Relaxed structures from a DFT study of CHCHCCHCH adsorbed on Si-terminated PtSi(011) (axes b < a < c)

They can include metastable forms and reference structures, such as a clean host or a free molecule. Learned potentials proposed many of the starting structures, and made any amorphous part.

A slab (C5H4Pt48Si48), relaxed in rev-vdW-DF2 with the first 48 atoms held:
105
Lattice="13.2958 0 0 -5.9615 11.8844 0 0 0 25" pbc="T T F"
Si 6.135 1.099 6
Si 12.101 1.52 6
Si 1.321 4.07 6
Si 7.286 4.491 6
Si -3.494 7.041 6
Si 2.472 7.462 6
Si 4.988 10.012 6
Si -2.342 10.433 6
Pt 3.877 0.831 6.859
Pt 8.06 2.352 6.859
Pt -0.938 3.802 6.859
Pt 3.245 5.323 6.859
Pt 7.544 6.773 6.859
Pt -1.569 8.294 6.859
Pt 2.729 9.744 6.859
Pt 6.912 11.265 6.859
Pt 10.164 0.376 7.21
Pt 1.167 1.826 7.21
Pt 5.35 3.347 7.21
Pt 9.648 4.797 7.21
Pt 0.535 6.318 7.21
Pt 4.834 7.768 7.21
Pt -4.279 9.289 7.21
Pt 0.019 10.739 7.21
Si 7.906 0.108 8.069
Si 10.422 2.658 8.069
Si 3.091 3.079 8.069
Si 5.607 5.629 8.069
Si -1.723 6.051 8.069
Si 0.793 8.601 8.069
Si 6.758 9.022 8.069
Si -4.021 11.572 8.069
Si 4.608 0.151 9.099
Si 7.124 2.701 9.099
Si -0.206 3.122 9.099
Si 2.31 5.672 9.099
Si 8.275 6.093 9.099
Si -2.505 8.643 9.099
Si 3.461 9.065 9.099
Si 5.977 11.615 9.099
Pt 0.567 0.984 9.958
Pt 4.866 2.433 9.958
Pt 9.049 3.955 9.958
Pt 0.051 5.405 9.958
Pt 4.234 6.926 9.958
Pt 8.533 8.376 9.958
Pt -0.58 9.897 9.958
Pt 3.719 11.347 9.958
Pt 11.192 1.957 10.196
Pt 6.947 0.45 10.276
Pt 2.142 3.437 10.257
Pt 6.35 4.937 10.255
Pt -2.695 6.439 10.266
Pt 1.539 7.903 10.304
Pt 5.803 9.381 10.264
Pt -3.265 10.88 10.261
Si 8.921 1.658 11.027
Si -1.952 4.279 10.998
Si 2.853 1.293 11.118
Si 4.112 4.621 11.122
Si 6.502 7.24 11.122
Si 7.809 10.532 11.121
Si -0.686 7.58 11.162
Si 1.694 10.2 11.183
Si -0.386 1.149 12.256
Si 5.514 1.615 12.277
Si 7.996 4.201 12.267
Si 0.728 4.622 12.302
Si 3.173 7.2 12.332
Si 9.221 7.571 12.283
Si -1.525 10.109 12.322
Si 4.392 10.515 12.318
Pt 10.526 0.968 12.827
Pt 1.556 2.415 13.025
Pt -1.225 3.34 13.001
Pt 5.692 3.942 13.027
Pt 10.011 5.34 12.966
Pt -3.858 9.858 13.045
Pt 7.817 1.92 13.115
Pt 5.203 8.348 13.069
Pt 3.594 0.4 13.198
Pt 3.011 4.877 13.218
Pt 7.246 6.369 13.197
Pt 0.876 6.86 13.197
Pt 6.709 10.766 13.201
Pt 0.432 11.326 13.162
Pt -1.765 7.799 13.279
Pt 2.464 9.404 13.33
Si 9.814 3.089 13.975
Si 1.313 0.14 14.158
Si 3.792 2.701 14.161
Si -1.19 5.542 14.227
Si 4.958 6.1 14.158
Si 7.517 8.64 14.186
Si 0.154 9.077 14.168
Si 2.764 11.853 14.253
C 10.276 2.838 15.746
C -1.364 4.841 15.944
C 9.196 0.489 15.975
C 9.86 1.643 16.414
C 11.169 3.762 16.395
H -0.782 5.345 16.724
H 3.001 11.656 16.772
H 10.135 1.622 17.48
H 11.287 3.554 17.47

A slab (C5H4Pt48Si48), relaxed in rev-vdW-DF2 with the first 48 atoms held:
105
Lattice="13.2958 0 0 -5.9615 11.8844 0 0 0 25" pbc="T T F"
Si 6.135 1.099 6
Si 12.101 1.52 6
Si 1.321 4.07 6
Si 7.286 4.491 6
Si -3.494 7.041 6
Si 2.472 7.462 6
Si 4.988 10.012 6
Si -2.342 10.433 6
Pt 3.877 0.831 6.859
Pt 8.06 2.352 6.859
Pt -0.938 3.802 6.859
Pt 3.245 5.323 6.859
Pt 7.544 6.773 6.859
Pt -1.569 8.294 6.859
Pt 2.729 9.744 6.859
Pt 6.912 11.265 6.859
Pt 10.164 0.376 7.21
Pt 1.167 1.826 7.21
Pt 5.35 3.347 7.21
Pt 9.648 4.797 7.21
Pt 0.535 6.318 7.21
Pt 4.834 7.768 7.21
Pt -4.279 9.289 7.21
Pt 0.019 10.739 7.21
Si 7.906 0.108 8.069
Si 10.422 2.658 8.069
Si 3.091 3.079 8.069
Si 5.607 5.629 8.069
Si -1.723 6.051 8.069
Si 0.793 8.601 8.069
Si 6.758 9.022 8.069
Si -4.021 11.572 8.069
Si 4.608 0.151 9.099
Si 7.124 2.701 9.099
Si -0.206 3.122 9.099
Si 2.31 5.672 9.099
Si 8.275 6.093 9.099
Si -2.505 8.643 9.099
Si 3.461 9.065 9.099
Si 5.977 11.615 9.099
Pt 0.567 0.984 9.958
Pt 4.866 2.433 9.958
Pt 9.049 3.955 9.958
Pt 0.051 5.405 9.958
Pt 4.234 6.926 9.958
Pt 8.533 8.376 9.958
Pt -0.58 9.897 9.958
Pt 3.719 11.347 9.958
Pt 2.129 3.433 10.226
Pt 6.394 4.943 10.239
Pt 6.95 0.464 10.261
Pt 11.172 1.963 10.265
Pt -2.682 6.415 10.263
Pt 1.54 7.914 10.261
Pt 5.789 9.372 10.287
Pt -3.292 10.877 10.254
Si 4.125 4.641 10.988
Si 2.888 1.27 11.101
Si 8.946 1.628 11.121
Si -1.991 4.274 11.121
Si -0.697 7.591 11.115
Si 1.708 10.206 11.133
Si 6.508 7.244 11.16
Si 7.765 10.556 11.164
Si -0.479 1.224 12.286
Si 5.555 1.584 12.28
Si 8.049 4.197 12.274
Si 0.624 4.636 12.262
Si 3.242 7.19 12.303
Si 9.157 7.597 12.302
Si -1.593 10.141 12.292
Si 4.452 10.512 12.335
Pt 1.499 2.433 12.895
Pt 5.703 3.937 12.884
Pt 2.96 4.89 13.005
Pt 0.892 6.935 13.026
Pt -3.93 9.911 13.042
Pt 10.528 0.961 13.057
Pt 9.979 5.417 13.055
Pt 0.417 11.307 13.054
Pt 7.839 1.893 13.194
Pt -1.297 3.409 13.21
Pt -1.824 7.846 13.191
Pt 5.178 8.311 13.194
Pt 2.448 9.337 13.225
Pt 3.606 0.445 13.276
Pt 7.204 6.368 13.27
Pt 6.73 10.868 13.332
Si 3.792 2.784 13.889
Si 7.498 8.658 14.141
Si 1.369 0.352 14.236
Si 9.742 3.148 14.196
Si -1.032 5.705 14.172
Si 4.943 5.839 14.22
Si 0.138 9.054 14.157
Si 2.683 11.627 14.17
C 2.786 0.492 15.502
C 3.71 2.848 15.722
C 4.473 5.296 15.973
H -3.04 11.444 16.066
C 3.185 1.691 16.252
C 4.032 4.075 16.439
H 4.616 6.06 16.746
H 3.026 1.63 17.341
H 3.901 4.008 17.53
